Relaxed structures from a DFT study of Te on As's site at the As core of the 90° Shockley partial in GaAs (F-43m)

They can include metastable forms and reference structures, such as a clean host or a free molecule. Learned potentials proposed many of the starting structures, and made any amorphous part.

The defect in the dipole's cell (As287Ga288Te, charge -3), relaxed in r2SCAN:
576
Lattice="19.6274 -19.6999 0.0151 21.968 19.6999 -0.0305 0 0 16.0337" pbc="T T T"
As 20.425 -16.826 0.012
Ga 22.713 -15.994 0.015
As 22.618 -13.536 0.014
Ga 17.987 -12.718 0.013
Ga 24.899 -12.671 0.009
As 10.974 -10.269 0.014
As 17.964 -10.255 0.013
As 24.875 -10.23 0.011
Ga 20.283 -9.436 0.016
Ga 27.179 -9.424 0
As 20.321 -6.978 0.021
As 27.201 -6.983 0.018
Ga 29.514 -6.211 0.037
Ga 8.596 -6.119 0.015
Ga 15.698 -6.146 0.009
Ga 22.639 -6.149 0.023
As 8.505 -3.66 0.019
As 15.826 -3.688 0.008
As 22.753 -3.693 0.032
Ga 3.816 -2.864 0.012
Ga 18.188 -2.873 0.021
Ga 25.074 -2.864 0.044
As 18.525 -0.429 0.024
As 25.336 -0.411 0.041
Ga 1.129 0.416 0.026
Ga 20.85 0.417 0.027
As 21.133 2.868 0.019
As 28.125 2.86 0.02
As 14.352 3.002 0.002
Ga 30.567 3.581 0.017
Ga 16.636 3.749 0.013
Ga 23.468 3.701 0.028
Ga 37.733 3.693 -0.02
As 30.584 6.083 -0.006
As 16.709 6.181 0.008
As 23.579 6.16 0.011
Ga 32.926 6.931 -0.016
Ga 19.002 6.993 0.004
Ga 25.912 6.975 0.014
As 12.13 9.429 -0.006
As 19.024 9.439 -0.003
As 25.945 9.438 -0.001
Ga 14.441 10.189 -0.002
Ga 21.321 10.267 -0.007
Ga 28.274 10.256 0
As 14.428 12.611 0.003
As 21.285 12.719 -0.018
As 28.248 12.724 -0.012
Ga 23.585 13.546 -0.017
As 23.483 15.999 -0.027
As 29.57 -3.772 0.059
Ga 31.886 -3.034 0.101
As 3.469 -0.412 0.082
Ga 7.911 0.403 0.062
Ga 27.645 0.437 0.106
Ga 13.876 0.621 0.284
As 32.352 -0.637 0.419
Ga 11.635 0.615 1.315
As 34.682 -0.603 1.737
Ga 12.175 -6.055 1.946
As 12.237 -3.571 1.858
As 10.961 2.937 1.905
As 16.972 -16.826 2.008
Ga 19.27 -15.99 2.017
As 19.164 -13.535 2.015
As 26.042 -13.497 1.997
Ga 14.453 -12.762 2.012
Ga 21.468 -12.712 2.017
As 14.459 -10.273 2.009
As 21.439 -10.256 2.017
As 28.303 -10.245 2.001
Ga 30.611 -9.485 2.017
Ga 9.815 -9.4 2.023
Ga 16.792 -9.441 2.02
Ga 23.742 -9.42 2.02
As 30.607 -7.064 2.036
As 16.835 -6.971 2.029
As 23.776 -6.97 2.024
As 9.827 -6.903 2.014
Ga 32.917 -6.343 2.036
Ga 19.173 -6.156 2.028
Ga 26.084 -6.149 2.024
As 5.031 -3.668 2.024
As 19.299 -3.696 2.04
As 26.182 -3.699 2.038
Ga 35.1 -3.013 1.964
Ga 21.639 -2.859 2.041
Ga 14.678 -2.813 1.991
Ga 17.487 0.405 2.049
Ga 39.313 0.421 1.988
As 31.678 2.763 2.049
As 4.235 2.876 2.004
As 17.709 2.862 2.016
As 24.617 2.876 2.031
Ga 34.13 3.537 1.98
Ga 20.013 3.696 2.024
Ga 6.486 3.762 1.968
Ga 13.205 3.826 1.978
As 27.077 6.15 2.02
As 34.089 6.053 1.982
As 13.266 6.244 2.007
As 20.125 6.152 2.01
Ga 29.436 6.93 2.018
Ga 8.699 7.026 1.956
Ga 15.574 6.984 2.011
Ga 22.435 6.986 2.014
As 15.584 9.415 2.011
As 22.472 9.445 2.001
As 29.46 9.425 2
Ga 17.872 10.245 2.001
Ga 24.787 10.274 2.001
As 17.837 12.688 1.989
As 24.764 12.734 1.991
Ga 20.12 13.524 1.987
Ga 27.082 13.57 1.995
As 20.02 15.972 1.973
Ga 22.294 16.815 1.977
As 21.997 19.273 1.989
As 32.887 -3.952 2.093
Ga 28.498 -2.895 2.056
Ga 7.349 -2.789 2.066
As 15.197 -0.402 2.071
As 21.929 -0.409 2.056
As 28.734 -0.441 2.076
Ga 4.659 0.428 2.071
Ga 24.277 0.428 2.072
Ga 26.995 3.68 2.052
As 7.042 -0.334 2.209
Ga 31.039 0.357 2.196
As 11.748 -0.361 3.642
Ga 35.721 0.344 3.842
Ga 11.188 -2.751 3.919
As 38.135 -0.431 3.927
Ga 9.851 3.812 3.934
As 20.437 -16.822 4.02
Ga 22.725 -15.988 4.026
As 15.662 -13.561 4.012
As 22.619 -13.535 4.021
Ga 17.982 -12.729 4.017
Ga 24.909 -12.702 4.017
As 10.976 -10.274 4.02
As 17.965 -10.266 4.019
As 24.876 -10.253 4.02
Ga 13.296 -9.399 4.005
Ga 20.284 -9.441 4.021
Ga 27.172 -9.434 4.011
As 20.33 -6.983 4.025
As 27.187 -6.998 4.026
As 13.319 -6.906 3.987
Ga 29.488 -6.21 4.032
Ga 15.674 -6.116 4.03
Ga 22.646 -6.144 4.028
Ga 8.674 -6.005 4.025
As 36.237 -3.755 3.997
As 22.773 -3.692 4.034
As 15.768 -3.648 4.044
As 8.701 -3.495 4.032
Ga 3.791 -2.876 4.018
Ga 18.15 -2.856 4.039
As 32.27 -0.653 3.961
As 3.46 -0.419 4.024
Ga 1.143 0.422 4.005
As 35.392 2.807 3.97
As 14.276 2.87 3.967
As 21.139 2.87 4.028
As 7.569 3.004 3.997
Ga 16.575 3.676 4.012
Ga 23.475 3.706 4.033
Ga 37.715 3.671 3.971
As 16.682 6.128 4.011
As 30.589 6.084 4.04
As 9.843 6.242 3.951
As 23.589 6.169 4.016
Ga 32.931 6.924 3.996
Ga 12.135 7.028 4.011
Ga 18.98 6.961 4.012
Ga 25.921 6.996 4.017
As 19.012 9.412 4.001
As 12.132 9.45 4.016
As 25.966 9.466 4.003
Ga 14.446 10.2 4.023
Ga 21.31 10.251 4.004
Ga 28.302 10.298 3.998
As 14.429 12.619 4.034
As 21.277 12.704 3.992
As 28.308 12.785 3.992
Ga 16.688 13.502 3.993
Ga 23.575 13.534 3.992
As 23.467 15.987 3.984
Ga 18.857 16.821 3.965
As 29.511 -3.784 4.065
Ga 31.789 -2.995 4.065
Ga 25.095 -2.851 4.051
As 18.484 -0.411 4.104
As 25.414 -0.41 4.061
Ga 14.045 0.396 4.059
Ga 20.822 0.419 4.071
As 28.142 2.824 4.059
Ga 30.557 3.584 4.076
Ga 27.796 0.354 4.189
Ga 8.075 0.616 4.295
Ga 10.31 0.607 5.337
As 34.822 -0.46 5.925
Ga 39.269 0.406 5.945
As 10.935 2.931 5.915
As 16.949 -16.835 6.011
Ga 19.255 -16.002 6.02
As 19.155 -13.542 6.024
As 26.042 -13.493 6.033
Ga 14.481 -12.731 6.014
Ga 21.462 -12.718 6.026
As 14.473 -10.253 6.005
As 21.434 -10.26 6.027
As 28.311 -10.243 6.011
Ga 30.612 -9.452 6.03
Ga 9.815 -9.402 6.023
Ga 16.803 -9.436 6.02
Ga 23.737 -9.421 6.022
As 16.848 -6.973 6.019
As 23.774 -6.971 6.032
As 30.609 -7.027 6.037
As 9.826 -6.907 6.027
Ga 32.912 -6.265 6.044
Ga 19.183 -6.157 6.027
Ga 12.171 -6.058 6.011
Ga 26.083 -6.145 6.031
As 5.007 -3.699 6.013
As 19.31 -3.703 6.027
As 26.189 -3.702 6.048
As 12.224 -3.569 6.011
Ga 21.649 -2.865 6.035
Ga 35.094 -2.901 5.989
Ga 7.31 -2.811 6.016
As 21.961 -0.418 6.045
Ga 24.287 0.424 6.044
As 4.231 2.882 6.018
As 17.684 2.859 6.026
As 24.613 2.877 6.034
Ga 34.186 3.618 6.005
Ga 13.226 3.72 5.981
Ga 20.003 3.686 6.026
Ga 26.982 3.695 6.036
Ga 6.493 3.766 6.026
As 20.118 6.146 6.019
As 34.132 6.107 5.997
As 13.253 6.168 5.999
As 27.07 6.163 6.022
Ga 8.706 7.02 5.971
Ga 15.558 6.951 6.013
Ga 22.432 6.977 6.018
Ga 29.419 6.965 6.021
As 15.584 9.384 6.016
As 22.469 9.435 6.008
As 29.453 9.447 6.008
Ga 17.871 10.229 6.003
Ga 24.783 10.262 6.006
As 17.842 12.672 5.988
As 24.754 12.72 5.996
Ga 20.119 13.531 5.991
Ga 27.07 13.546 5.992
As 20.017 15.984 5.975
Ga 22.294 16.826 5.985
As 22.003 19.286 5.978
As 32.883 -3.85 6.061
Ga 14.632 -2.784 6.07
Ga 28.478 -2.805 6.055
As 29.076 -0.456 6.086
As 6.76 -0.399 6.099
Ga 4.483 0.419 6.059
Ga 17.302 0.416 6.1
As 31.847 2.757 6.065
As 14.91 -0.333 6.215
Ga 32.353 0.3 6.157
As 10.201 -0.385 7.644
Ga 10.814 -2.775 7.918
Ga 27.747 0.357 7.926
Ga 35.937 0.354 7.887
Ga 9.867 3.782 7.935
As 20.426 -16.826 8.028
Ga 22.713 -15.993 8.031
As 15.668 -13.544 8.023
As 22.619 -13.535 8.03
Ga 17.986 -12.718 8.029
Ga 24.899 -12.67 8.025
As 10.973 -10.268 8.03
As 17.963 -10.255 8.03
As 24.876 -10.228 8.027
Ga 13.304 -9.429 8.013
Ga 20.283 -9.435 8.031
Ga 27.179 -9.421 8.015
As 13.35 -6.951 7.994
As 20.322 -6.978 8.037
As 27.202 -6.98 8.031
Ga 29.507 -6.186 8.044
Ga 8.596 -6.118 8.032
Ga 15.698 -6.146 8.026
Ga 22.64 -6.147 8.036
As 36.242 -3.787 7.972
As 8.505 -3.66 8.036
As 15.825 -3.688 8.025
As 22.757 -3.694 8.046
As 29.55 -3.749 8.044
Ga 3.817 -2.864 8.029
Ga 18.187 -2.873 8.036
Ga 25.077 -2.854 8.035
As 18.523 -0.429 8.039
As 25.379 -0.412 8.046
As 38.254 -0.44 7.987
Ga 1.132 0.417 8.042
Ga 20.847 0.417 8.036
As 28.13 2.824 8.023
As 35.43 2.801 7.994
As 7.625 2.885 8.006
As 21.133 2.867 8.033
As 14.351 3.002 8.019
Ga 30.544 3.584 8.026
Ga 16.635 3.749 8.029
Ga 23.47 3.699 8.033
Ga 37.729 3.692 7.995
As 30.584 6.086 8.011
As 9.836 6.216 7.97
As 16.709 6.182 8.025
As 23.58 6.159 8.026
Ga 32.924 6.931 7.999
Ga 12.134 6.998 7.999
Ga 19.001 6.994 8.021
Ga 25.911 6.979 8.025
As 12.13 9.428 8.007
As 19.024 9.439 8.013
As 25.945 9.441 8.015
Ga 14.441 10.191 8.014
Ga 21.321 10.267 8.01
Ga 28.274 10.257 8.017
As 14.426 12.613 8.018
As 21.285 12.719 7.998
As 28.248 12.724 8.005
Ga 16.695 13.478 7.987
Ga 23.586 13.546 8.001
As 23.484 15.999 7.99
Ga 18.859 16.799 7.984
Ga 31.866 -3.039 8.118
As 3.47 -0.412 8.099
Ga 7.912 0.403 8.08
Ga 13.875 0.621 8.302
As 32.329 -0.643 8.443
Ga 11.635 0.615 9.333
As 34.679 -0.602 9.738
As 12.237 -3.571 9.875
As 10.961 2.938 9.922
As 16.972 -16.826 10.021
Ga 19.27 -15.99 10.033
As 19.163 -13.535 10.031
As 26.042 -13.497 10.013
Ga 14.453 -12.763 10.028
Ga 21.468 -12.712 10.033
As 14.459 -10.273 10.025
As 21.439 -10.256 10.033
As 28.303 -10.245 10.016
Ga 30.611 -9.485 10.028
Ga 9.815 -9.4 10.039
Ga 16.792 -9.441 10.036
Ga 23.741 -9.421 10.036
As 30.607 -7.065 10.036
As 16.835 -6.971 10.045
As 23.775 -6.971 10.039
As 9.827 -6.903 10.031
Ga 19.173 -6.156 10.043
Ga 26.084 -6.15 10.035
Ga 12.175 -6.055 9.963
As 5.031 -3.668 10.041
As 26.182 -3.699 10.038
Ga 35.099 -3.01 9.976
Ga 21.639 -2.86 10.049
Ga 14.679 -2.813 10.008
As 28.733 -0.442 10.014
Ga 24.275 0.429 10.044
Ga 39.312 0.421 9.995
As 4.235 2.876 10.02
As 17.709 2.861 10.032
As 24.616 2.876 10.04
Ga 34.129 3.537 9.991
Ga 20.013 3.696 10.037
Ga 26.994 3.68 10.027
Ga 6.486 3.762 9.984
Ga 13.204 3.826 9.995
As 27.076 6.15 10.028
As 34.088 6.053 9.997
As 13.266 6.244 10.024
As 20.125 6.152 10.026
Ga 29.435 6.93 10.031
Ga 8.699 7.025 9.972
Ga 15.574 6.984 10.028
Ga 22.435 6.986 10.027
As 15.584 9.415 10.027
As 22.473 9.445 10.017
As 29.46 9.425 10.018
Ga 17.872 10.245 10.017
Ga 24.787 10.274 10.018
As 17.837 12.688 10.004
As 24.764 12.734 10.009
Ga 20.12 13.525 10.003
Ga 27.082 13.57 10.013
As 20.02 15.973 9.987
Ga 22.294 16.815 9.992
As 21.996 19.273 10.003
Ga 32.917 -6.343 10.053
As 32.888 -3.952 10.105
As 19.299 -3.697 10.055
Ga 28.497 -2.895 10.053
Ga 7.349 -2.789 10.083
As 15.198 -0.402 10.089
As 21.927 -0.409 10.063
Ga 4.659 0.428 10.088
Ga 17.487 0.405 10.065
As 31.677 2.761 10.052
As 7.042 -0.334 10.226
Ga 31.034 0.358 10.228
As 11.749 -0.361 11.659
Ga 35.73 0.351 11.829
Ga 11.188 -2.751 11.936
As 38.14 -0.43 11.937
As 20.436 -16.823 12.036
Ga 22.725 -15.989 12.042
As 15.663 -13.56 12.028
As 22.618 -13.536 12.037
Ga 17.982 -12.729 12.033
Ga 24.909 -12.704 12.033
As 10.976 -10.274 12.037
As 17.965 -10.266 12.035
As 24.874 -10.255 12.036
Ga 13.297 -9.399 12.021
Ga 20.284 -9.441 12.037
Ga 27.172 -9.439 12.027
As 20.328 -6.983 12.041
As 27.185 -7.002 12.039
As 13.319 -6.906 12.003
Ga 29.494 -6.238 12.038
Ga 15.674 -6.116 12.046
Ga 22.644 -6.147 12.041
Ga 8.674 -6.006 12.042
As 29.532 -3.811 12.047
As 36.239 -3.756 12.008
As 22.768 -3.692 12.047
As 8.701 -3.496 12.05
Ga 3.791 -2.876 12.034
Ga 25.091 -2.863 12.042
As 32.257 -0.65 11.998
As 3.459 -0.419 12.04
Ga 1.14 0.421 12.02
Ga 27.681 0.435 12.002
As 35.394 2.811 11.981
As 14.277 2.871 11.984
As 21.138 2.87 12.043
As 7.569 3.004 12.014
Ga 16.576 3.676 12.028
Ga 23.472 3.708 12.038
Ga 37.718 3.671 11.985
Ga 9.851 3.812 11.951
As 16.682 6.128 12.027
As 9.843 6.243 11.967
As 23.588 6.17 12.031
Ga 32.933 6.924 12.011
Ga 12.135 7.028 12.026
Ga 18.98 6.961 12.029
Ga 25.922 6.992 12.028
As 19.012 9.412 12.018
As 12.131 9.451 12.029
As 25.967 9.463 12.02
Ga 14.446 10.198 12.039
Ga 21.31 10.25 12.02
Ga 28.301 10.297 12.015
As 14.43 12.617 12.049
As 21.277 12.704 12.008
As 28.308 12.784 12.01
Ga 16.69 13.501 12.009
Ga 23.575 13.534 12.009
As 23.466 15.987 12
Ga 18.859 16.821 11.979
As 15.769 -3.648 12.06
Ga 31.808 -2.996 12.083
Ga 18.151 -2.856 12.055
As 18.486 -0.411 12.12
As 25.364 -0.411 12.065
Ga 14.046 0.396 12.076
Ga 20.824 0.42 12.081
As 28.134 2.861 12.061
Ga 30.58 3.579 12.085
As 30.589 6.081 12.057
Ga 8.075 0.616 12.313
Ga 10.309 0.607 13.354
As 34.899 -0.459 13.939
As 10.935 2.931 13.932
As 16.948 -16.834 14.027
Ga 19.255 -16.003 14.037
As 19.154 -13.544 14.041
Ga 14.486 -12.728 14.031
Ga 21.461 -12.721 14.043
As 14.475 -10.251 14.022
As 21.431 -10.263 14.044
As 28.311 -10.244 14.028
Ga 30.614 -9.458 14.047
Ga 9.815 -9.403 14.04
Ga 16.805 -9.435 14.037
Ga 23.733 -9.43 14.038
As 16.849 -6.972 14.035
As 23.762 -6.98 14.048
As 9.826 -6.908 14.044
Ga 19.183 -6.157 14.044
Ga 26.071 -6.174 14.048
Ga 12.171 -6.059 14.028
As 5.006 -3.699 14.029
As 19.311 -3.702 14.044
As 12.224 -3.569 14.028
Ga 35.103 -2.912 14.006
Ga 7.309 -2.811 14.032
Ga 39.268 0.407 13.961
As 4.23 2.882 14.035
As 17.686 2.859 14.043
Ga 34.2 3.628 14.021
Ga 13.226 3.721 13.998
Ga 20.004 3.685 14.043
Ga 6.492 3.766 14.043
As 20.119 6.145 14.036
As 34.137 6.113 14.014
As 13.253 6.169 14.016
As 27.069 6.162 14.039
Ga 15.558 6.95 14.03
Ga 8.706 7.019 13.988
Ga 22.432 6.976 14.035
Ga 29.421 6.962 14.038
As 15.584 9.383 14.033
As 22.469 9.434 14.025
As 29.453 9.445 14.025
Ga 17.871 10.228 14.02
Ga 24.784 10.259 14.023
As 17.843 12.672 14.004
As 24.754 12.718 14.013
Ga 20.12 13.531 14.008
Ga 27.069 13.546 14.008
As 20.016 15.985 13.991
Ga 22.294 16.826 14.002
As 22.001 19.286 13.994
As 26.042 -13.493 14.05
As 30.613 -7.032 14.054
Ga 32.917 -6.272 14.061
As 32.89 -3.854 14.079
As 26.14 -3.725 14.064
Ga 28.463 -3.03 14.071
Ga 21.65 -2.865 14.052
Ga 14.633 -2.784 14.087
Te 29.038 -0.456 14.099
As 6.758 -0.399 14.115
As 21.956 -0.417 14.062
Ga 4.481 0.419 14.076
Ga 17.305 0.415 14.117
Ga 24.272 0.442 14.062
As 31.868 2.751 14.083
As 24.602 2.886 14.051
Ga 26.965 3.697 14.054
As 14.913 -0.333 14.232
Ga 32.514 0.318 14.176
As 10.2 -0.385 15.66
Ga 10.813 -2.775 15.935
Ga 35.954 0.36 15.933
As 15.67 -13.543 16.041
Ga 13.305 -9.429 16.031
As 13.35 -6.951 16.011
As 36.245 -3.788 15.993
As 38.265 -0.44 16.01
As 35.433 2.804 16.016
As 7.625 2.886 16.023
Ga 9.867 3.782 15.951
As 9.836 6.216 15.988
Ga 12.134 6.999 16.017
Ga 16.697 13.477 16.005
Ga 18.863 16.798 16.003
